Relaxed point defects in In7AlAs8 (F-43m)

Each is one defect in a periodic cell, named by the atoms that it adds and removes. Nearby atoms may have rearranged, and its site needn't be the most stable one. Unless it was free, the lattice is the bulk crystal's, which may come from another functional.

Cr in place of one Al atom (Al3As32CrIn28, charge +3, atomic moments summing to 3.3 μB), loosely relaxed in r2SCAN+rVV10:
64
Lattice="0 12.0546 0 -12.0546 0 0 0 0 12.0546" pbc="T T T"
Al -0.006 6.029 0.006
In -3.009 9.039 0.006
Al -6.02 12.044 0.005
As -7.475 1.443 1.437
As -10.605 4.574 1.436
As -4.579 10.596 1.449
As -1.511 1.503 1.509
As -4.52 4.509 1.504
As -7.541 7.533 1.503
As -1.453 7.47 1.45
As -10.549 10.541 1.509
In -9.037 0.02 3
In -12.03 3.016 3
In -6.024 3.005 3.002
In -9.043 6.025 3.001
In -3.01 6.029 3.01
In -6.022 9.043 3.01
In -0.01 9.042 3.005
In -3.008 12.04 3.005
As -4.522 1.497 4.518
As -1.503 4.509 4.518
As -10.553 7.526 4.516
As -7.542 10.548 4.519
As -10.613 1.438 4.586
As -7.43 4.619 4.589
As -4.621 7.43 4.625
As -1.451 10.598 4.577
In -6.021 0.003 6.021
In -9.029 3.023 5.999
In -3.001 3.002 6.019
In -12.05 6.032 6.02
Cr -6.029 6.026 6.046
In -9.049 9.047 6.017
In -3.008 9.044 6.022
Al -0.005 12.045 6.019
As -4.581 4.611 7.439
As -7.442 7.472 7.442
As -1.438 1.443 7.473
As -7.536 1.511 7.534
As -10.542 4.516 7.534
As -1.504 7.533 7.541
As -4.518 10.549 7.541
As -10.607 10.61 7.472
In -3.001 0.021 9.037
In -12.052 3.012 9.036
In -6.002 3.02 9.031
In -9.033 6.048 9.032
In -3 6.028 9.045
In -12.032 9.051 9.036
In -6.02 9.051 9.045
In -9.038 12.051 9.035
As -10.552 1.497 10.547
As -7.535 4.515 10.542
As -4.523 7.527 10.549
As -1.511 10.541 10.549
As -4.586 1.437 10.614
As -1.437 4.575 10.604
As -10.615 7.466 10.614
As -7.475 10.612 10.604
In -9.038 3.009 12.049
In -3.001 3.016 12.03
In -6.021 6.031 12.049
In -9.036 9.051 12.029
In -12.052 0.001 12.05

Cr in place of one Al atom (Al3As32CrIn28, charge +1, atomic moments summing to 2.1 μB), loosely relaxed in r2SCAN+rVV10:
64
Lattice="0 12.0546 0 -12.0546 0 0 0 0 12.0546" pbc="T T T"
Al -0.009 6.033 0.007
In -3.008 9.04 0.003
Al -6.016 12.042 0.007
In -0.003 12.049 0
As -7.473 1.447 1.435
As -10.604 4.576 1.435
As -1.506 1.505 1.505
As -4.518 4.516 1.497
As -7.536 7.535 1.498
As -1.453 7.471 1.451
As -10.547 10.544 1.505
As -4.578 10.596 1.451
In -9.041 0.014 3.002
In -12.034 3.008 3.003
In -6.016 3.007 3.001
In -9.041 6.033 3
In -3.016 6.016 3.015
In -6.034 9.036 3.015
In -0.005 9.04 3.006
In -3.007 12.044 3.005
As -4.524 1.497 4.521
As -1.497 4.515 4.515
As -10.552 7.524 4.52
As -7.535 10.554 4.516
As -10.611 1.438 4.585
As -7.423 4.626 4.595
As -4.626 7.425 4.63
As -1.452 10.597 4.575
In -6.031 0 6.03
In -9.033 3.019 6.008
In -3.001 3.004 6.011
In -12.053 6.019 6.029
Cr -6.024 6.03 6.046
In -9.046 9.049 6.01
In -3.014 9.038 6.034
Al -0.008 12.041 6.014
As -4.584 4.616 7.437
As -7.437 7.469 7.439
As -1.436 1.446 7.472
As -7.53 1.516 7.527
As -10.536 4.521 7.527
As -1.497 7.535 7.533
As -10.604 10.613 7.472
As -4.517 10.554 7.534
In -9.036 0.005 9.034
In -3.004 0.016 9.041
In -12.045 3.013 9.035
In -6.014 3.016 9.037
In -9.039 6.038 9.037
In -2.999 6.039 9.044
In -12.037 9.048 9.041
In -6.012 9.052 9.045
As -10.553 1.496 10.549
As -7.531 4.522 10.537
As -1.508 10.544 10.544
As -4.586 1.438 10.612
As -1.438 4.576 10.602
As -10.615 7.467 10.612
As -4.525 7.525 10.551
As -7.474 10.614 10.602
In -9.039 3.011 12.042
In -3.005 3.009 12.035
In -9.042 9.047 12.034
In -6.033 6.02 12.053

Cr in place of one Al atom (Al3As32CrIn28, charge -1, atomic moments summing to 3.3 μB), loosely relaxed in r2SCAN+rVV10:
64
Lattice="0 12.0546 0 -12.0546 0 0 0 0 12.0546" pbc="T T T"
In -6.034 6.018 0.002
Al -0.003 6.027 0.005
Al -6.023 12.047 0.005
In -0.003 12.049 -0.001
As -7.464 1.449 1.439
As -10.598 4.588 1.439
As -1.434 7.476 1.427
As -4.573 10.617 1.427
As -1.503 1.513 1.503
As -4.509 4.525 1.515
As -7.526 7.542 1.516
As -10.541 10.548 1.503
In -9.033 0.012 3.012
In -12.037 3.019 3.012
In -6.038 3.024 3.03
In -9.021 6.011 3.033
In -3.006 6.078 3.018
In -12.051 9.037 3.007
In -5.971 9.045 3.017
In -3.011 12.053 3.006
As -4.518 1.497 4.526
As -1.511 4.513 4.511
As -10.55 7.532 4.527
As -7.537 10.539 4.51
As -10.624 1.427 4.583
As -7.461 4.582 4.606
As -4.583 7.467 4.573
As -1.432 10.617 4.568
In -9.041 3.011 5.991
In -0.007 6.017 6.029
In -3.013 9.039 5.97
In -6.035 12.044 6.028
Al -0.004 12.046 6.018
In -2.986 2.989 6.051
Cr -6.023 6.035 6.057
In -9.061 9.066 6.051
As -4.565 4.524 7.444
As -1.417 1.424 7.477
As -7.529 1.517 7.533
As -10.533 4.523 7.533
As -7.527 7.492 7.451
As -1.516 7.539 7.528
As -4.512 10.536 7.528
As -10.626 10.633 7.477
In -9.033 0.003 9.033
In -3.013 0.009 9.035
In -12.047 3.017 9.031
In -5.975 3.006 9.037
In -3.028 5.992 9.01
In -9.045 6.078 9.039
In -12.042 9.038 9.034
In -6.058 9.028 9.013
As -7.53 4.521 10.522
As -4.53 7.521 10.533
As -1.506 10.545 10.54
As -4.583 1.421 10.631
As -10.548 1.503 10.553
As -1.438 4.586 10.603
As -10.631 7.468 10.632
As -7.465 10.614 10.606
In -9.027 3.021 12.045
In -3.014 3.02 12.04
In -9.033 9.038 12.042
In -3.015 9.034 12.043

Cr in place of one Al atom (Al3As32CrIn28, charge -3, atomic moments summing to 3.2 μB), loosely relaxed in r2SCAN+rVV10:
64
Lattice="0 12.0546 0 -12.0546 0 0 0 0 12.0546" pbc="T T T"
In -9.033 3.014 0.002
Al 0 6.029 0
In -3.021 9.029 0.014
Al -6.02 12.049 0
As -7.462 1.427 1.416
As -10.621 4.587 1.416
As -1.418 7.471 1.423
As -4.578 10.632 1.423
As -1.513 1.504 1.508
As -4.52 4.516 1.522
As -7.534 7.532 1.523
As -10.549 10.539 1.506
In -12.051 3.022 3.013
In -6.084 3.01 3.017
In -9.04 5.966 3.015
In -3.018 6.089 3.017
In -5.961 9.034 3.018
In -0.006 9.027 3.024
In -3.023 12.045 3.026
In -9.03 12.053 3.012
As -4.515 1.525 4.519
As -1.526 4.514 4.521
As -10.526 7.535 4.517
As -7.536 10.526 4.521
As -10.628 1.422 4.575
As -7.475 4.576 4.559
As -4.585 7.466 4.582
As -1.419 10.631 4.577
In -6.025 0 6.023
In -9.03 3.022 5.957
Cr -6.037 6.022 6.018
In 0.001 6.028 6.021
In -3.019 9.034 5.957
Al 0 12.048 6.022
In -3.023 3.016 6.091
In -9.034 9.026 6.088
As -1.415 1.43 7.461
As -7.53 1.528 7.528
As -10.528 4.52 7.528
As -4.571 4.589 7.47
As -7.468 7.481 7.476
As -1.525 7.533 7.533
As -4.52 10.528 7.533
As -10.617 10.635 7.462
In -3.013 0.003 9.028
In -12.052 3.018 9.031
In -5.962 3.028 9.025
In -3.018 5.968 9.039
In -9.027 6.084 9.028
In -12.047 9.038 9.027
In -6.08 9.03 9.039
In -9.028 12.052 9.03
As -10.539 1.508 10.539
As -7.532 4.518 10.53
As -4.512 7.536 10.532
As -1.511 10.54 10.547
As -4.579 1.425 10.623
As -1.414 4.589 10.619
As -10.626 7.472 10.624
As -7.46 10.635 10.619
In -12.052 0.001 12.049
In -3.015 3.023 12.045
In -9.028 9.037 12.045
In -6.024 6.029 12.052

Cr in place of one Al atom (Al3As32CrIn28, charge -2, atomic moments summing to 3.8 μB), relaxed in r2SCAN+rVV10:
64
Lattice="0 12.0546 0 -12.0546 0 0 0 0 12.0546" pbc="T T T"
In -6.031 6.021 0.004
Al -0.006 6.026 0.003
Al -6.026 12.046 0.003
In -0.001 12.048 0
As -7.474 1.431 1.418
As -10.62 4.578 1.419
As -1.432 7.471 1.433
As -4.58 10.618 1.431
As -1.508 1.507 1.505
As -4.515 4.514 1.518
As -7.536 7.536 1.52
As -10.544 10.541 1.506
In -9.033 0.007 3.015
In -12.044 3.017 3.014
In -6.077 3.012 3.01
In -9.034 5.97 3.013
In -3.024 6.085 3.023
In -12.049 9.029 3.019
In -5.965 9.028 3.023
In -3.018 12.051 3.016
As -4.524 1.512 4.522
As -1.521 4.512 4.514
As -10.534 7.524 4.525
As -7.537 10.532 4.514
As -10.631 1.419 4.584
As -7.466 4.581 4.557
As -4.585 7.466 4.586
As -1.431 10.618 4.576
In -9.023 3.025 5.947
Cr -6.027 6.028 6.038
In -0.005 6.02 6.028
In -3.022 9.029 5.962
In -6.03 12.045 6.029
Al -0.005 12.045 6.022
In -3.014 3.011 6.077
In -9.038 9.039 6.079
As -1.417 1.432 7.472
As -7.526 1.534 7.523
As -10.512 4.528 7.521
As -4.555 4.574 7.475
As -7.473 7.503 7.478
As -1.519 7.536 7.534
As -4.512 10.534 7.535
As -10.622 10.631 7.473
In -9.027 0.015 9.023
In -3.014 0.009 9.032
In -12.036 3.03 9.02
In -5.953 3.022 9.027
In -3.015 5.975 9.034
In -9.025 6.1 9.025
In -12.045 9.034 9.033
In -6.075 9.045 9.039
As -10.551 1.504 10.546
As -7.525 4.526 10.515
As -4.526 7.526 10.536
As -1.509 10.542 10.544
As -4.584 1.419 10.631
As -1.42 4.579 10.615
As -10.632 7.466 10.63
As -7.476 10.633 10.619
In -9.026 3.027 12.036
In -3.015 3.019 12.04
In -9.033 9.033 12.042
In -3.019 9.03 12.053

Cr in place of one Al atom (Al3As32CrIn28, atomic moments summing to 2.7 μB), loosely relaxed in r2SCAN+rVV10:
64
Lattice="0 12.0546 0 -12.0546 0 0 0 0 12.0546" pbc="T T T"
In -9.037 3.01 0
In -6.034 6.017 0.002
Al -0.003 6.032 0.003
Al -6.016 12.047 0.003
As -7.465 1.447 1.443
As -10.601 4.582 1.443
As -1.429 7.485 1.429
As -4.565 10.62 1.43
As -1.501 1.514 1.501
As -4.51 4.526 1.511
As -7.525 7.54 1.511
As -10.538 10.55 1.501
In -9.034 0.011 3.011
In -3.005 0.002 3.005
In -12.04 3.016 3.011
In -6.025 3.026 3.021
In -9.023 6.022 3.02
In -3.001 6.069 2.999
In -12.048 9.045 3.005
In -5.982 9.05 3
As -4.524 1.499 4.525
As -1.513 4.526 4.51
As -10.551 7.524 4.523
As -7.525 10.539 4.51
As -10.623 1.428 4.581
As -7.466 4.583 4.626
As -4.586 7.465 4.579
As -1.432 10.618 4.566
In -9.053 3 6.008
In -3.024 3.028 6.027
Cr -6.022 6.038 6.023
In -0.004 6.017 6.032
In -9.024 9.027 6.024
In -3.005 9.047 5.981
In -6.035 12.049 6.033
Al -0.003 12.046 6.016
As -1.444 1.448 7.464
As -7.536 1.51 7.535
As -10.544 4.516 7.535
As -4.63 4.583 7.47
As -7.473 7.425 7.475
As -1.513 7.54 7.524
As -4.511 10.54 7.524
As -10.601 10.605 7.464
In -3.011 0.012 9.032
In 0 3.011 9.036
In -3.021 6.023 9.025
In -12.041 9.04 9.032
In -6.025 9.029 9.025
In -9.036 12.048 9.034
In -6.009 2.997 9.055
In -9.057 6.041 9.057
As -10.549 1.498 10.547
As -7.537 4.515 10.544
As -1.501 10.55 10.535
As -4.58 1.427 10.624
As -1.442 4.583 10.601
As -10.625 7.471 10.625
As -4.524 7.524 10.551
As -7.466 10.607 10.601
In -3.011 3.017 12.04
In -9.034 9.041 12.04
In -3.004 9.046 12.046
In 0.001 12.052 12.052

Cr in place of one Al atom (Al3As32CrIn28, charge +2, atomic moments summing to 2.7 μB), loosely relaxed in r2SCAN+rVV10:
64
Lattice="0 12.0546 0 -12.0546 0 0 0 0 12.0546" pbc="T T T"
In -12.053 0.001 0.005
In -6.023 6.03 0.001
Al -0.005 6.031 0.009
In -3.009 9.039 0.004
Al -6.017 12.044 0.008
As -7.477 1.445 1.434
As -10.603 4.572 1.433
As -1.455 7.47 1.449
As -4.579 10.595 1.448
As -1.51 1.503 1.506
As -4.519 4.51 1.495
As -7.542 7.533 1.495
As -10.55 10.542 1.505
In -9.038 0.021 3.006
In -12.03 3.015 3.006
In -6.019 3.007 3
In -9.041 6.029 2.999
In -3.013 6.025 3.015
In -6.027 9.04 3.014
In -0.007 9.043 3.007
In -3.005 12.041 3.008
As -4.527 1.493 4.514
As -1.502 4.513 4.515
As -10.555 7.521 4.513
As -7.539 10.549 4.515
As -10.612 1.439 4.583
As -7.425 4.624 4.59
As -4.63 7.422 4.625
As -1.449 10.599 4.577
In -6.023 0.004 6.034
In -9.026 3.027 6.011
In -3.001 3.001 6.011
In -12.05 6.031 6.034
Cr -6.031 6.025 6.05
In -9.05 9.048 6.011
In -3.011 9.042 6.029
Al -0.003 12.047 6.019
As -4.581 4.608 7.437
As -7.445 7.471 7.44
As -1.441 1.444 7.472
As -7.535 1.511 7.527
As -10.541 4.518 7.527
As -1.504 7.535 7.534
As -4.517 10.549 7.533
As -10.605 10.609 7.472
In -9.034 0 9.038
In -3.001 0.018 9.042
In -12.048 3.015 9.037
In -6.004 3.019 9.039
In -9.034 6.047 9.041
In -2.997 6.031 9.045
In -12.035 9.051 9.043
In -6.016 9.052 9.045
As -10.557 1.492 10.541
As -7.535 4.516 10.535
As -4.524 7.524 10.543
As -1.51 10.542 10.545
As -4.585 1.435 10.609
As -1.434 4.577 10.602
As -10.617 7.466 10.61
As -7.471 10.614 10.602
In -9.04 3.007 12.043
In -2.998 3.014 12.034
In -9.038 9.054 12.033
